Relaxed structures: amorphous SiO2/HfO2 with an oxide layer of 50% Ca and 50% Ge

Each slab has the added oxide between SiO2 below and HfO2 above. Learned potentials melted, quenched and relaxed it. DFT then relaxed only its middle, for up to 12 steps.

A slab (Ca4Ge4Hf24O108Si24), relaxed in r2SCAN:
164
Lattice="10.5 0 0 0 10.5 0 0 0 29" pbc="T T F"
O 0.8 4.905 5.32
O 2.121 7.28 5.304
O 3.674 9.359 5.609
O 4.831 1.484 5.714
O 0.813 2.128 5.666
O 10.127 7.461 5.675
O 3.021 3.514 5.781
Si 0.868 6.426 5.888
O 6.137 9.443 5.945
Si 1.425 3.586 6.069
O 0.05 10.174 6.078
Si 4.831 10.38 6.188
Si 3.241 7.932 6.276
Si 4.372 2.923 6.47
O 5.405 4.219 6.454
O 4.287 6.705 6.461
Si 9.913 8.779 6.629
O 6.742 6.724 6.697
Si 0.687 0.964 6.816
Si 6.857 8.357 6.941
O 8.355 8.876 6.859
Si 5.452 5.758 7.067
O 1.055 6.288 7.507
O 2.126 0.716 7.558
O 1.073 3.748 7.644
O 2.691 8.242 7.794
O 4.603 10.493 7.78
O 10.264 1.556 8.039
O 4.023 2.496 8.013
O 0.096 8.623 8.091
Si 3.498 0.993 8.411
Si 1.317 7.613 8.397
O 6.269 8.581 8.427
O 5.309 5.519 8.674
Si 0.381 2.865 8.798
O 9.497 3.325 9.548
O 1.5 2.634 9.929
O 1.299 7.253 9.92
Si 5.629 8.65 9.921
O 3.426 0.961 10.016
Si 6.237 5.688 10.065
O 7.855 5.444 10.22
O 4.021 8.437 10.172
O 6.186 7.241 10.619
O 6.278 9.941 10.649
Si 8.954 2.614 10.935
Si 2.557 1.983 10.952
O 7.523 1.828 11.096
O 5.571 4.612 11.08
O 10 1.423 11.17
Si 0.622 7.704 11.314
O 10.425 9.186 11.317
O 3.487 6.076 11.38
O 3.333 3.263 11.572
Si 8.73 5.478 11.642
O 10.048 6.502 11.586
Si 3.532 7.723 11.621
Si 6.702 0.558 11.803
Si 4.139 4.658 11.827
O 9.127 3.893 11.96
Ge 0.29 0.224 12.093
O 1.931 0.965 12.116
O 1.989 8.008 12.143
O 5.507 1.021 12.715
O 4.514 8.378 12.678
O 7.717 10.07 12.745
O 7.906 5.904 12.932
Ca 6.724 7.798 13.004
O 4.358 4.791 13.437
O 10.087 0.216 13.673
Ca 4.117 10.283 13.918
Si 8.669 10.032 14.092
O 2.726 6.753 14.524
O 8.891 8.438 14.458
Si 3.308 5.276 14.608
O 2.259 4.084 14.785
Ca 8.799 4.747 14.782
O 5.817 7.575 14.914
O 7.838 2.811 15.245
O 0.991 8.673 15.267
O 7.903 0.106 15.366
Ca 5.632 3.221 15.654
O 3.823 1.517 15.781
Ge 2.473 7.95 15.844
Ge 9.978 7.99 15.829
O 3.643 9.215 15.823
O 0.607 1.302 15.922
O 4.408 5.349 15.874
O 10.278 6.251 15.873
Hf 2.104 2.47 16.044
O 7.033 5.417 16.004
Si 5.779 6.445 15.952
Ge 7.852 1.518 16.409
O 6.324 1.793 17.241
O 2.324 6.854 17.291
O 9.693 9.013 17.272
O 5.568 6.795 17.543
Hf 3.898 0.083 17.639
O 9.08 1.339 17.633
O 2.124 4.096 17.568
O 9.129 4.161 17.721
O 5.539 9.579 17.743
Hf 0.402 0.316 17.817
O 2.154 1.462 17.814
O 2.074 9.487 17.763
O 5.548 4.234 17.951
Hf 0.224 5.51 17.956
O 9.01 6.648 17.965
Hf 3.866 5.451 18.129
Hf 7.38 5.453 18.179
O 4.121 1.685 19.092
Hf 5.67 8.32 19.239
Hf 5.872 2.612 19.253
Hf 9.113 2.729 19.293
Hf 2.154 2.835 19.318
O 0.549 6.92 19.314
Hf 2.154 8.178 19.286
Hf 9.053 8.216 19.276
O 0.36 1.668 19.405
O 3.859 6.971 19.408
O 7.188 6.923 19.512
O 0.45 4.227 19.638
O 7.496 1.675 19.698
O 7.452 4.193 19.728
O 3.65 4.274 19.729
O 7.459 9.381 19.711
O 0.268 9.487 19.66
O 3.83 9.516 19.685
O 2.129 3.091 21.365
O 5.626 3.092 21.367
O 9.128 3.087 21.369
O 2.129 8.339 21.381
O 5.627 8.34 21.381
O 9.128 8.336 21.379
O 2.129 0.365 21.568
O 5.631 0.365 21.57
O 9.129 0.36 21.573
O 2.128 5.617 21.566
O 5.634 5.617 21.57
O 9.131 5.615 21.566
Hf 0.379 4.502 21.851
Hf 3.88 4.505 21.851
Hf 7.381 4.503 21.854
Hf 0.38 9.751 21.864
Hf 3.879 9.752 21.864
Hf 7.378 9.75 21.866
Hf 2.13 1.841 22.95
Hf 5.63 1.841 22.951
Hf 9.13 1.836 22.953
Hf 2.13 7.084 22.96
Hf 5.631 7.086 22.962
Hf 9.131 7.083 22.96
O 0.382 3.131 23.321
O 3.876 3.133 23.322
O 7.375 3.13 23.323
O 0.38 8.378 23.336
O 3.878 8.378 23.336
O 7.375 8.377 23.337
O 0.38 0.693 23.383
O 3.88 0.694 23.381
O 7.38 0.691 23.386
O 0.379 5.937 23.381
O 3.879 5.938 23.38
O 7.385 5.936 23.384

A slab (Ca4Ge4Hf24O108Si24), relaxed in r2SCAN:
164
Lattice="10.5 0 0 0 10.5 0 0 0 29" pbc="T T F"
O 8.537 1.519 5.36
O 7.627 9.33 5.396
O 7.318 6.586 5.462
O 8.149 4.062 5.635
O 9.685 7.836 5.592
O 0.241 3.421 5.702
O 1.026 5.926 5.866
Si 9.214 2.897 6.019
O 5.529 4.662 6.007
Si 8.112 7.9 6.026
Si 7.677 0.293 6.09
Si 7.079 5.138 6.196
O 2.837 4.144 6.254
Si 0.442 7.311 6.445
O 6.146 0.677 6.524
Si 1.261 4.443 6.504
O 1.574 8.473 6.71
Si 4.309 4.074 6.932
O 4.557 2.524 7.245
O 8.451 0.153 7.508
O 9.367 2.627 7.617
O 7.882 7.853 7.647
Si 5.653 1.527 7.843
O 7.405 5.312 7.788
O 10.353 6.924 7.895
O 3.285 7.091 8.008
O 0.984 4.418 8.123
Si 2.449 8.462 8.094
Si 8.473 1.536 8.377
O 7.002 2.208 8.447
O 4.376 4.827 8.367
O 3.362 9.729 8.442
Si 7.291 6.694 8.636
O 5.745 7.101 8.784
Si 4.351 6.326 8.943
Si 0.12 5.581 8.955
O 4.952 0.947 9.173
O 1.535 8.436 9.432
Si 4.233 10.156 9.742
O 9.175 1.515 9.831
O 9.319 4.974 9.757
O 0.8 0.37 10.02
O 7.985 7.169 9.977
O 1.158 5.695 10.233
O 1.029 2.922 10.532
O 3.987 6.322 10.541
O 5.367 9.296 10.507
Si 1.563 9.595 10.54
Si 0.035 1.626 10.67
O 3.065 10.242 10.909
O 7.043 0.744 11.171
O 7.854 3.301 11.214
Si 1.186 4.397 11.237
Si 7.727 7.226 11.548
Ge 8.837 4.738 11.563
Si 6.336 9.891 11.696
O 6.608 6.084 11.823
O 0.964 8.888 11.845
Si 6.849 2.209 11.922
O 2.599 4.587 12.018
Si 3.586 5.89 12.04
O 7.414 8.725 12.027
O 5.323 2.595 12.099
O 9.071 6.54 12.139
O 10.357 1.36 12.276
O 10.44 4.398 12.288
O 2.79 7.14 12.802
Ca 3.641 1.309 12.934
O 5.505 10.301 13.027
Si 1.799 8.398 13.121
O 4.706 5.58 13.179
O 7.903 4.63 13.319
Si 6.363 5.463 13.403
O 7.437 1.82 13.472
Si 0.255 1.542 13.84
O 2.442 9.678 13.865
O 1.778 2.06 14.131
O 6.903 6.749 14.252
O 0.78 7.853 14.313
Ca 9.608 6.198 14.493
O 9.996 2.773 14.615
O 6.092 4.195 14.725
O 10.461 0.25 14.761
Hf 6.363 0.594 14.772
Hf 8.063 3.283 14.941
O 4.697 1.672 15.103
O 3.322 4.119 15.216
Ca 2.942 6.334 15.248
O 0.994 5.206 15.275
O 6.835 9.356 15.332
Ge 4.796 3.355 15.602
Hf 1.183 9.351 15.588
Hf 1.393 3.444 15.743
Ge 6.902 7.683 15.722
O 7.44 1.746 16.086
O 8.688 4.719 16.1
O 8.623 7.625 16.14
O 2.772 8.447 16.317
O 5.524 7.112 16.61
O 5.151 3.613 17.341
O 0.095 2.989 17.412
O 0.281 9.667 17.412
O 2.567 3.299 17.526
O 5.096 9.81 17.531
Ca 9.136 1.083 17.622
O 3.236 6.093 17.724
O 0.166 6.407 17.735
Hf 4.149 8.099 17.79
Hf 9.201 4.762 18.048
Hf 9.161 7.902 18.104
Ge 3.69 4.488 18.325
O 8.021 9.586 18.438
O 8.034 3.15 18.595
O 8.142 6.334 18.6
O 2.354 1.062 19.033
O 2.442 8.27 19.072
Hf 6.198 9.86 19.145
Hf 1.26 2.783 19.159
Hf 6.214 3.012 19.168
Hf 1.459 6.448 19.247
Hf 1.253 9.981 19.252
O 10.368 1.131 19.614
O 5.515 1.226 19.554
O 5 4.545 19.592
O 2.403 4.592 19.604
O 5.159 8.236 19.607
O 10.418 4.585 19.672
O 10.436 8.151 19.703
O 1.102 2.908 21.32
O 6.349 2.913 21.299
O 1.101 6.413 21.323
O 6.348 6.417 21.302
O 1.102 9.915 21.321
O 6.347 9.924 21.298
O 3.82 2.915 21.503
O 9.075 2.91 21.507
O 3.818 6.417 21.5
O 9.075 6.414 21.51
O 3.818 9.916 21.501
O 9.074 9.913 21.505
Hf 4.937 1.166 21.782
Hf 10.192 1.162 21.802
Hf 4.936 4.666 21.783
Hf 10.19 4.662 21.805
Hf 4.935 8.168 21.781
Hf 10.191 8.164 21.804
Hf 2.357 2.912 22.902
Hf 7.597 2.911 22.888
Hf 2.357 6.414 22.902
Hf 7.598 6.415 22.889
Hf 2.357 9.914 22.903
Hf 7.598 9.915 22.887
O 1.061 1.166 23.279
O 3.506 1.163 23.32
O 6.305 1.171 23.259
O 8.747 1.161 23.321
O 1.06 4.663 23.279
O 3.504 4.666 23.317
O 6.304 4.668 23.256
O 8.744 4.661 23.32
O 1.061 8.165 23.279
O 3.505 8.164 23.319
O 6.305 8.173 23.252
O 8.745 8.165 23.322

A slab (Ca4Ge4Hf24O108Si24), relaxed in r2SCAN:
164
Lattice="10.5 0 0 0 10.5 0 0 0 29" pbc="T T F"
O 0.289 7.352 5.341
O 8.168 8.371 5.34
O 7.539 0.433 5.5
O 8.546 5.795 5.549
O 2.95 8.216 5.546
O 5.524 9.154 5.471
O 7.878 3.098 5.875
Si 9.219 7.242 5.874
Si 7.068 9.426 5.942
O 3.415 0.221 6.202
O 10.325 4.081 6.247
Si 4.06 9.236 6.201
O 9.895 1.526 6.269
Si 1.636 7.568 6.268
Si 8.265 1.59 6.377
O 1.94 2.366 6.395
Si 8.732 4.411 6.368
Si 0.412 2.685 6.811
O 2.099 6.208 7.041
Si 2.875 1.327 7.246
O 9.375 7.399 7.492
O 1.203 8.597 7.458
O 7.112 9.356 7.574
O 4.313 8.902 7.752
O 4.19 2.051 7.892
O 8.316 4.594 7.912
O 7.849 1.303 7.956
O 9.588 9.929 8.205
Si 10.303 8.498 8.255
O 1.874 0.763 8.436
O 0.317 2.795 8.44
O 5.764 4.244 8.441
O 3.12 4.274 8.466
Si 2.657 5.803 8.515
Si 8.041 10.284 8.541
Si 4.426 3.384 8.794
Si 7.205 4.537 9.048
O 3.954 6.67 8.971
Si 4.123 8.283 9.234
Si 1.025 1.747 9.468
O 1.521 5.913 9.66
O 7.166 6.014 9.673
O 0.06 8.089 9.795
O 7.468 10.271 10.035
O 2.917 8.843 10.078
O 5.453 8.522 10.212
O 4.498 2.86 10.283
O 0.15 0.754 10.423
O 7.524 3.582 10.352
O 1.722 2.741 10.593
Si 0.522 6.752 10.604
O 9.651 5.881 10.759
Si 8.137 6.39 10.899
O 7.965 7.961 10.921
Si 6.805 9.063 10.878
Si 4.804 2.591 11.819
Si 7.232 3.935 11.913
Si 10.477 0.55 12.026
O 5.744 1.317 12.021
O 1.106 7.001 12.098
Ca 2.859 8.584 12.136
Si 1.873 2.771 12.208
O 7.567 5.535 12.199
O 5.633 3.923 12.318
O 8.966 0.453 12.452
O 6.669 9.429 12.483
O 3.401 2.413 12.57
O 0.842 9.786 12.652
O 0.761 1.761 12.807
O 7.975 2.998 12.963
O 1.627 4.095 13.133
O 9.164 7.909 13.148
Hf 7.248 1.095 13.281
Ge 7.771 8.697 13.788
O 3.192 0.071 13.947
Hf 0.125 6.936 14.076
Ge 1.63 10 14.255
Ca 6.925 5.479 14.521
O 1.937 8.23 14.463
Si 1.87 4.261 14.733
O 9.48 5.301 14.665
O 6.868 7.585 14.723
O 6.209 1.979 14.831
O 7.684 10.162 14.77
O 1.767 5.841 14.994
O 3.292 3.65 15.289
O 4.724 5.878 15.3
O 0.693 0.019 15.627
O 0.781 3.464 15.675
O 9.947 7.922 15.669
Ca 4.281 0.665 15.787
Hf 3.192 7.388 15.98
Ge 9.51 4.319 16.131
O 4.408 8.858 16.088
Si 4.229 4.636 16.201
O 9.13 2.488 16.267
Hf 7.074 2.405 16.523
O 7.692 4.487 16.565
Ca 6.592 8.768 16.634
Hf 0.616 1.702 16.851
O 5.354 3.769 16.98
O 6.265 0.683 17.222
Hf 0.168 8.811 17.198
O 3.292 5.504 17.254
O 1.9 7.989 17.334
O 2.531 1.284 17.364
O 10.112 5.108 17.564
O 10.049 0.195 17.848
O 6.571 6.626 17.991
Hf 6.725 4.682 18.563
O 7.098 2.669 18.657
O 9.742 7.865 18.655
O 0.393 2.362 18.811
O 6.511 9.213 18.96
Hf 6.517 0.723 19.216
O 3.206 3.468 19.164
Hf 3.18 5.531 19.25
O 4.028 7.418 19.15
Hf 2.841 1.608 19.35
Hf 9.983 6.063 19.261
Ge 10.133 0.927 19.556
Hf 5.864 7.489 19.601
O 4.602 0.64 19.77
O 5.17 5.207 19.843
O 8.213 5.261 19.845
O 8.47 0.393 19.931
O 1.29 5.505 19.907
O 1.236 0.208 19.956
O 3.03 1.395 21.563
O 6.527 1.392 21.561
O 10.03 1.39 21.561
O 3.023 6.643 21.557
O 6.529 6.641 21.559
O 10.032 6.64 21.559
O 10.029 4.112 21.748
O 3.028 4.117 21.753
O 6.53 4.115 21.753
O 3.03 9.369 21.754
O 6.529 9.365 21.751
O 10.029 9.364 21.75
Hf 1.278 5.234 22.041
Hf 4.779 5.232 22.041
Hf 8.281 5.232 22.042
Hf 1.28 10.485 22.044
Hf 4.78 10.486 22.045
Hf 8.28 10.482 22.044
Hf 3.028 2.649 23.146
Hf 6.529 2.647 23.144
Hf 10.029 2.648 23.143
Hf 3.027 7.897 23.142
Hf 6.528 7.898 23.141
Hf 10.029 7.897 23.142
O 1.279 1.357 23.517
O 4.78 1.358 23.518
O 8.279 1.356 23.513
O 1.278 6.606 23.515
O 4.775 6.607 23.509
O 8.281 6.606 23.511
O 1.277 3.799 23.57
O 4.778 3.799 23.571
O 8.28 3.798 23.572
O 1.278 9.048 23.571
O 4.779 9.047 23.571
O 8.278 9.047 23.57

A slab (Ca4Ge4Hf24O108Si24), relaxed in r2SCAN:
164
Lattice="10.5 0 0 0 10.5 0 0 0 29" pbc="T T F"
O 8.62 4.161 5.278
O 0.747 5.16 5.436
O 5.714 4.137 5.471
O 2.702 7.331 5.564
O 5.277 7.773 5.75
O 3.892 2.138 5.898
Si 7.195 4.681 5.949
O 7.341 6.293 5.888
Si 10.064 4.243 6.098
O 3.81 9.864 6.075
O 3.202 4.806 6.187
Si 2.022 5.938 6.153
Si 4.367 3.67 6.321
Si 3.845 8.242 6.318
O 0.061 2.708 6.447
O 7.486 8.92 6.536
Si 6.628 7.547 6.604
O 9.301 0.423 6.717
Si 3.911 0.792 6.856
O 9.757 8.275 7.45
Si 8.727 9.537 7.368
O 7.202 4.192 7.487
O 9.688 4.899 7.549
O 1.394 6.51 7.536
Si 9.943 1.676 7.571
O 2.667 0.768 7.867
O 5.21 1.019 7.852
O 4.679 3.568 7.91
O 3.847 7.892 7.922
O 6.277 7.185 8.171
Si 0.535 7.675 8.256
Si 8.517 4.153 8.406
O 8.979 2.593 8.523
O 1.433 8.998 8.5
O 0.371 0.977 8.703
Si 5.148 2.332 8.839
O 8.257 10.079 8.818
Si 1.675 0.043 8.904
Si 4.896 7.31 9.029
O 4.369 5.827 9.48
O 6.6 2.019 9.551
O 0.084 7.077 9.646
Si 7.521 0.61 9.886
O 8.434 4.762 9.855
O 4.12 2.333 10.148
O 2.042 0.004 10.509
O 4.644 7.901 10.518
O 6.563 10.271 10.845
O 8.623 1.351 10.866
Si 3.724 6.247 10.956
O 7.898 7.073 11.025
O 2.997 4.699 11.115
Si 8.601 5.683 11.185
Si 0.643 6.981 11.152
O 2.269 6.984 11.191
Si 3.59 3.267 11.365
O 10.196 5.793 11.715
Ca 6.424 8.285 11.946
O 0.329 8.382 11.926
Ge 1.226 9.866 11.928
Ca 5.976 1.414 12.214
Si 9.238 1.361 12.339
O 4.977 3.516 12.296
O 7.877 4.716 12.316
O 2.572 2.511 12.402
O 4.704 6.164 12.357
O 10.483 0.409 12.471
O 9.713 2.764 12.938
O 7.993 0.895 13.33
Si 4.885 4.842 13.299
O 2.128 9.798 13.433
O 4.789 0.195 13.571
Si 7.777 5.13 13.865
O 8.12 6.698 13.934
Ge 2.378 3.314 14.006
O 7.03 9.037 14.13
O 3.55 4.604 14.199
Ge 3.269 0.355 14.316
O 6.184 4.924 14.251
Si 9.933 3.179 14.505
O 0.866 3.993 14.467
Si 7.788 10.415 14.632
O 8.725 4.232 14.821
O 2.808 1.94 14.991
O 9.173 9.602 15.062
Ge 8.403 7.906 15.177
O 10.002 1.944 15.525
Ca 0.959 9.069 15.642
O 6.865 0.628 15.725
Ca 5.349 9.217 15.773
O 9.902 7.273 15.912
O 3.163 10.057 15.863
O 7.182 7.753 16.42
Hf 10.071 1.471 17.549
O 1.483 2.397 17.512
O 4.861 2.384 17.456
O 8.271 2.625 17.48
O 1.555 7.733 17.473
O 4.73 7.729 17.5
O 1.02 10.385 17.468
O 1.466 5.199 17.593
O 4.841 5.234 17.627
O 8.475 0.06 17.682
Hf 3.164 1.24 17.717
O 8.366 5.52 17.655
Hf 10.292 6.396 17.71
O 5.029 10.407 17.662
Hf 6.684 1.294 17.798
Hf 6.5 6.466 17.867
Hf 3.132 6.509 18.067
O 9.941 7.981 18.891
Hf 1.406 3.769 19.082
Hf 4.879 3.768 19.074
Hf 8.364 3.934 19.054
O 6.725 7.998 19.148
Hf 4.877 9.083 19.127
Hf 1.3 9.165 19.054
O 10.108 2.739 19.171
Hf 8.407 9.303 19.191
O 3.167 2.647 19.303
O 6.619 2.733 19.317
O 3.043 10.471 19.365
O 10.175 5.237 19.517
O 3.115 7.944 19.469
O 6.656 0.026 19.575
O 3.123 5.189 19.594
O 6.609 5.247 19.555
O 10.159 10.441 19.645
O 1.377 4.079 21.223
O 4.875 4.084 21.22
O 8.384 4.079 21.223
O 1.38 9.328 21.23
O 4.879 9.333 21.228
O 8.388 9.328 21.231
O 1.376 1.356 21.426
O 4.877 1.358 21.42
O 8.38 1.354 21.424
O 1.378 6.607 21.424
O 4.88 6.611 21.416
O 8.38 6.607 21.42
Hf 3.126 0.245 21.713
Hf 6.627 0.245 21.712
Hf 10.129 0.242 21.717
Hf 3.129 5.496 21.704
Hf 6.629 5.497 21.703
Hf 10.129 5.494 21.708
Hf 1.377 2.833 22.811
Hf 4.876 2.834 22.805
Hf 8.378 2.831 22.809
Hf 1.38 8.079 22.815
Hf 4.881 8.08 22.81
Hf 8.382 8.078 22.814
O 3.127 1.688 23.235
O 6.625 1.687 23.233
O 10.126 1.686 23.239
O 3.126 4.129 23.179
O 6.625 4.128 23.175
O 10.127 4.127 23.184
O 3.133 6.934 23.232
O 6.63 6.934 23.231
O 10.128 6.932 23.236
O 3.128 9.376 23.187
O 6.631 9.376 23.184
O 10.132 9.374 23.193

A slab (Ca4Ge4Hf24O108Si24), relaxed in r2SCAN:
164
Lattice="10.5 0 0 0 10.5 0 0 0 29" pbc="T T F"
O 6.755 5.609 5.364
O 3.919 6.022 5.355
O 9.316 6.219 5.372
O 10.026 8.776 5.371
O 8.464 3.611 5.539
O 1.366 6.71 5.537
O 8.96 0.891 5.753
Si 8.218 5.173 5.938
Si 10.4 7.28 5.939
Si 5.292 5.45 6.038
O 2.693 2.35 6.051
O 5.055 3.831 6.106
O 0.951 0.298 6.219
Si 9.948 10.167 6.221
Si 2.692 6.386 6.389
Si 8.991 2.382 6.458
O 4.995 1.237 6.746
Si 4.161 2.634 6.723
O 0.071 2.704 6.73
Si 1.38 1.749 6.817
O 3.12 7.67 7.283
O 5.401 6.365 7.405
O 5.299 9.043 7.357
O 2.547 5.173 7.482
O 8.339 5.241 7.557
O 10.437 7.407 7.57
O 9.418 9.768 7.719
O 8.08 2.36 7.812
Si 5.199 0.071 7.872
Si 4.609 7.704 7.94
O 3.86 3.095 8.245
O 1.715 1.569 8.38
O 6.625 0.3 8.58
Si 9.597 8.398 8.569
Si 3.162 4.442 8.81
O 8.208 7.57 8.839
O 3.906 0.121 8.85
Si 8.342 5.941 8.998
Si 7.694 1.407 9.056
O 10.011 5.893 9.521
O 4.713 7.795 9.524
Si 2.571 0.895 9.591
O 1.767 4.225 9.707
O 4.17 5.281 9.716
O 9.018 0.826 9.819
O 10.153 8.844 9.998
O 6.845 2.344 10.055
O 7.718 4.985 10.117
Si 0.515 5.024 10.412
O 1.14 0.344 10.457
Si 4.602 6.599 10.618
Si 10.085 10.353 10.598
O 3.149 1.714 10.824
O 10.029 3.869 11.056
Si 8.561 4.608 11.517
O 5.834 6.413 11.545
O 3.294 7.056 11.5
Si 6.775 2.332 11.649
O 1.183 5.617 11.793
Ca 1.466 2.686 12.006
O 9.454 10.249 12.114
O 6.99 0.802 12.151
O 5.318 2.794 12.151
O 7.861 3.335 12.252
O 8.742 5.863 12.417
O 3.46 4.572 12.486
Si 2.614 5.978 12.468
Ca 4.018 0.798 12.789
Si 8.113 10.498 13.039
Si 4.655 3.776 13.289
Ca 6.996 6.789 13.284
O 1.822 1.189 13.503
O 7.277 9.131 13.507
O 5.855 4.69 13.946
O 2.648 9.25 13.893
O 2.589 6.46 14.005
O 3.941 2.793 14.286
O 8.451 0.821 14.358
O 5.163 0.29 14.644
Ge 1.73 0.027 14.749
O 5.008 7.941 14.696
Ge 3.223 7.879 14.816
Ge 6.087 9.389 14.894
O 8.613 4.495 15.044
Ge 6.891 4.426 15.388
O 0.204 10.031 15.44
O 10.402 2.646 15.523
Hf 9.461 0.999 16.074
Si 9.762 4.02 16.109
O 6.678 5.977 16.148
Ca 4.366 1.793 16.163
O 6.568 2.925 16.177
O 2.604 0.214 16.286
O 7.116 9.373 16.271
O 2.396 7.792 16.36
O 0.274 5.198 16.541
O 9.057 3.514 17.511
O 8.142 0.997 17.689
Hf 1.312 6.506 17.662
O 0.009 8.194 17.711
O 0.219 0.717 17.783
Hf 1.518 9.664 17.769
O 5.316 4.382 17.928
O 5.264 8.126 17.899
O 5.63 1.035 18.006
Hf 6.36 6.29 18.093
Hf 6.812 9.699 18.23
Hf 6.893 2.875 18.276
O 2.564 5.291 18.514
O 7.749 7.704 18.551
O 3.193 2.563 18.847
O 2.216 7.868 18.925
O 3.11 10.102 18.948
O 7.59 4.946 18.976
Hf 9.536 1.021 19.414
Hf 3.997 4.319 19.385
Hf 9.494 8.147 19.433
Hf 4.276 1.1 19.503
Hf 9.441 4.27 19.463
Hf 4.066 8.194 19.474
O 10.394 6.172 19.595
O 8.29 9.86 19.61
O 8.21 2.581 19.78
O 5.083 6.307 19.834
O 0.22 2.749 19.942
O 0.306 9.751 19.913
O 5.543 2.777 19.976
O 5.484 9.734 19.954
O 4.273 0.992 21.579
O 9.524 0.997 21.576
O 4.277 4.493 21.579
O 9.527 4.498 21.578
O 4.279 7.998 21.582
O 9.53 7.99 21.58
O 1.548 0.992 21.772
O 6.798 0.993 21.776
O 1.552 4.493 21.774
O 6.802 4.494 21.773
O 1.557 7.992 21.773
O 6.804 7.991 21.775
Hf 0.434 2.743 22.06
Hf 5.684 2.744 22.063
Hf 0.436 6.243 22.063
Hf 5.688 6.242 22.064
Hf 0.437 9.741 22.059
Hf 5.685 9.741 22.064
Hf 3.019 0.991 23.162
Hf 8.269 0.993 23.161
Hf 3.02 4.49 23.163
Hf 8.271 4.493 23.163
Hf 3.023 7.991 23.164
Hf 8.273 7.991 23.163
O 4.311 2.742 23.531
O 9.561 2.745 23.529
O 4.314 6.24 23.532
O 9.565 6.242 23.535
O 4.314 9.743 23.537
O 9.563 9.745 23.527
O 1.87 2.74 23.589
O 7.121 2.744 23.59
O 1.873 6.243 23.593
O 7.124 6.242 23.592
O 1.872 9.74 23.588
O 7.123 9.741 23.59

A slab (Ca4Ge4Hf24O108Si24), relaxed in r2SCAN:
164
Lattice="10.5 0 0 0 10.5 0 0 0 29" pbc="T T F"
O 10.09 9.16 5.297
O 9.346 1.275 5.381
O 10.116 6.56 5.367
O 9.196 4.045 5.513
O 2.081 8.043 5.607
Si 0.441 7.893 5.879
O 7.469 5.895 6.047
Si 9.2 10.285 6.073
Si 9.087 5.543 6.158
O 4.703 9.292 6.197
O 7.614 9.796 6.17
Si 9.341 2.633 6.302
O 5.853 1.203 6.364
O 4.55 5.86 6.354
Si 3.198 8.731 6.679
Si 6.062 10.117 6.709
O 5.995 3.833 6.824
Si 6.083 5.442 6.821
O 0.166 2.857 7.204
Si 6.465 2.39 7.307
O 8.076 2.392 7.282
O 2.293 9.936 7.273
O 0.282 7.858 7.52
O 10.027 10.475 7.478
O 1.754 5.787 7.622
Si 3.392 6.002 7.555
O 9.614 5.577 7.735
O 3.493 7.612 7.832
Si 1.002 10.329 8.173
O 6.267 6.156 8.264
Si 0.398 6.431 8.331
O 6.15 9.936 8.325
O 3.85 4.76 8.525
Si 0.568 2.601 8.746
O 1.461 1.271 8.754
O 6.029 2.026 8.824
Si 6.172 0.573 9.534
O 1.489 3.711 9.52
O 1.036 9.359 9.482
O 9.744 2.351 9.663
Si 3.015 4.254 9.812
Si 6.708 6.375 9.82
O 0.231 6.397 9.906
O 8.144 5.611 10.134
O 7.654 0.584 10.316
O 6.817 7.88 10.252
O 3.865 3.098 10.524
O 4.99 0.3 10.619
O 5.63 5.493 10.696
Si 9.024 1.401 10.801
O 2.952 5.539 10.816
Si 9.51 5.945 10.924
Si 1.01 9.888 11.002
O 10.091 0.18 11.107
O 2.304 0.32 11.297
Si 4.356 5.76 11.653
Si 3.855 0.382 11.824
O 9.269 7.313 11.82
Ca 7.605 9.081 11.789
Si 4.711 3.047 11.947
O 9.892 4.796 11.944
O 6.251 2.863 11.974
O 0.958 8.713 12.096
O 9.019 2.202 12.156
O 4.575 7.194 12.23
Ca 0.595 3.011 12.341
O 3.914 1.79 12.645
O 4.3 4.483 12.714
O 4.148 9.692 12.832
Si 10.289 7.976 12.926
Ca 7.824 3.895 13.039
Si 4.782 8.316 13.393
O 6.354 8.616 13.648
O 9.251 8.973 13.644
O 0.552 6.933 13.897
O 7.467 0.664 14.417
O 0.891 4.062 14.384
O 3.856 7.71 14.555
O 6.61 4.953 14.862
O 2.056 10.286 14.854
O 0.077 1.549 15.034
Ge 0.285 5.607 15.007
O 9.1 5.225 15.114
Hf 7.886 9.239 15.135
O 5.087 1.62 15.503
Ge 1.015 2.844 15.726
Ca 4.593 4.046 15.654
Ge 6.782 1.382 15.825
O 2.731 2.582 15.77
Si 7.651 5.755 15.756
O 7.637 7.366 15.774
Ge 0.573 10.413 15.806
Hf 3.435 0.645 16.127
Hf 2.885 7.463 16.228
O 9.502 9.837 16.19
O 1.333 5.915 16.355
O 7.413 2.811 16.582
O 4.124 6.001 16.731
O 4.021 9.157 16.699
O 1.213 8.711 16.756
O 7.013 10.43 16.87
O 0.344 3.502 17.21
O 1.364 0.734 17.252
O 7.697 5.378 17.387
O 4.137 0.695 18.017
O 4.441 3.743 17.975
Hf 7.692 3.4 18.479
Hf 0.64 5.076 18.547
O 10.411 6.838 18.497
O 2.922 7.492 18.482
O 8.103 8.483 18.535
O 9.066 1.792 18.664
Hf 4.281 5.66 18.67
Hf 0.938 8.534 18.652
Hf 4.302 9.138 18.673
Hf 7.842 10.447 18.742
O 5.567 7.352 18.791
Hf 0.571 1.386 18.975
Hf 7.446 6.722 18.959
O 6.393 2.072 19.103
Hf 4.288 2.225 19.2
O 10.034 9.981 19.272
O 2.278 2.341 19.375
O 9.402 4.467 19.397
O 6.265 4.866 19.416
O 2.472 5.006 19.382
O 2.462 9.755 19.448
O 6.035 9.896 19.472
O 0.798 0.776 21.035
O 4.309 0.771 21.039
O 7.809 0.776 21.037
O 0.793 6.024 21.032
O 4.308 6.021 21.034
O 7.797 6.027 21.035
O 0.798 3.5 21.225
O 4.301 3.495 21.223
O 7.798 3.499 21.227
O 4.306 8.748 21.227
O 7.804 8.749 21.232
O 0.803 8.751 21.221
Hf 2.55 4.614 21.513
Hf 6.05 4.618 21.518
Hf 9.547 4.619 21.516
Hf 2.554 9.867 21.518
Hf 6.057 9.866 21.521
Hf 9.554 9.871 21.519
Hf 0.799 2.034 22.617
Hf 4.302 2.033 22.618
Hf 7.801 2.033 22.618
Hf 0.8 7.284 22.612
Hf 4.303 7.28 22.615
Hf 7.803 7.281 22.619
O 2.551 0.742 22.985
O 6.058 0.743 22.99
O 9.554 0.743 22.992
O 2.55 3.183 23.043
O 6.047 3.184 23.047
O 9.549 3.185 23.045
O 2.55 5.991 22.977
O 6.052 5.991 22.991
O 9.548 5.992 22.987
O 2.551 8.431 23.043
O 6.051 8.433 23.049
O 9.557 8.434 23.045
